Relaxed structures from a DFT study of gaseous In(NHMe); name: (methylamido)indium

They can include metastable forms and fragments. An ion may have rearranged or come apart. Learned potentials proposed many of the starting structures.

The neutral form of In(NHMe) (1 C, 4 H, 1 In and 1 N atoms, singlet), relaxed in ωB97X-D3(BJ):
7
pbc="F F F"
In 0.652 -0.848 2.285
C 0.147 0.325 -0.577
N -0.395 -0.404 0.557
H 0.152 -0.264 -1.504
H 1.19 0.601 -0.378
H -0.39 1.261 -0.783
H -1.358 -0.671 0.401

The cation of In(NHMe) (1 C, 4 H, 1 In and 1 N atoms, charge +1, doublet), relaxed in ωB97X-D3(BJ):
7
pbc="F F F"
In 0.473 2.813 -0.177
C -0.351 -0.586 -0.216
N 0.482 0.409 0.387
H -0.954 -1.089 0.554
H -1.007 -0.156 -0.973
H 0.271 -1.373 -0.667
H 1.087 -0.018 1.092

The anion of In(NHMe) (1 C, 4 H, 1 In and 1 N atoms, charge -1, doublet), relaxed in ωB97X-D3(BJ):
7
pbc="F F F"
In -2.03 -0.036 1.614
C 0.373 0.28 -0.509
N -0.239 -0.475 0.56
H 0.451 -0.277 -1.461
H 1.389 0.646 -0.274
H -0.237 1.167 -0.717
H 0.293 -1.305 0.787
